V3S2 (I4/mmm)

The starting structure is a guess, made by putting other elements into a known structure and scaling its cell.

How was it computed?
r2SCAN+D3(BJ): meta-GGA DFT (our DFT code), gave the structure
HSE06+D3(BJ): hybrid DFT (our DFT code), at the r2SCAN+D3(BJ) geometry
rVV10: plane-wave DFT (our DFT code), relaxed for itself

Computing times, on virtual CPUs of a shared AMD EPYC server
Method | k-points | One run
r2SCAN+D3(BJ) (our DFT code) | 12×12×12 | 58 s on 1 CPU
r2SCAN+D3(BJ) (VASP) | 12×12×12 | not given
rVV10 (our DFT code) | 12×12×12 | 46 s on 1 CPU
MS-B86bl (VASP) | 12×12×12 | not given
r2SCAN+rVV10 (our DFT code) | 12×12×12 | 39 s on 1 CPU
HSE06+D3(BJ) (our DFT code) | 11×11×11 | 48 s on 8 CPUs
PBEsol+DMFT (w2dynamics) | 12×12×12 | not given
One run is the wall time to compute the 5-atom cell from scratch, at fixed geometry with those k-points, plus any analysis of its bands, orbitals and charges, which differs between methods. DMFT's k-points and times are for primitive cells, which can have fewer atoms, and one run covers its bands and all the iterations of its loop.

The formation energy's elemental references include the S8 molecule. HSE06+D3(BJ) tends to make a metal's bands too wide and its moments too large, so a GGA is often nearer to measurement. The density of states is a broadened average over interpolated bands, and can be 20% or more from the value at the Fermi level itself.

What does the calculation predict?
Property | Method and value
Formation energy (eV/atom) | r2SCAN+D3(BJ) gives −0.883, rVV10 gives −0.755
Volume per atom (Å³) | r2SCAN+D3(BJ) gives 14.27, rVV10 gives 15.22
Bulk modulus (GPa) | rVV10 gives 77
Density of states at E_F (states/eV per atom) | r2SCAN+D3(BJ) gives 0.66, HSE06+D3(BJ) gives 0.52, rVV10 gives 0.71
Shear modulus (GPa) | rVV10 gives 47
Highest phonon at Γ (cm⁻¹) | rVV10 gives 392

It has no band gap in r2SCAN+D3(BJ), and the states at the Fermi level are mainly V d. It has none in HSE06+D3(BJ) either. Dynamical mean-field theory (PBEsol+DMFT in w2dynamics; U = 4.9 eV and J = 0.64 eV on V d; a static U of 3 eV on S p) describes the paramagnet at 600 K. Such results depend on U and J, and some true Mott insulators stay metals. The paramagnet is a Fermi liquid. It has a mass enhancement of 1.3 and no large unscreened d moment.

What is known of its stability?
At 0 K, rVV10 finds no imaginary vibration at the zone centre.

Where are the atoms?
data_V3S2
_symmetry_space_group_name_H-M 'I4/mmm'
_symmetry_Int_Tables_number 139
_cell_length_a 3.074
_cell_length_b 3.074
_cell_length_c 15.103
_cell_angle_alpha 90
_cell_angle_beta 90
_cell_angle_gamma 90
loop_
_atom_site_label
_atom_site_fract_x
_atom_site_fract_y
_atom_site_fract_z
S1 0 0 0.1613
V1 0 0 0
V2 0 0 0.4029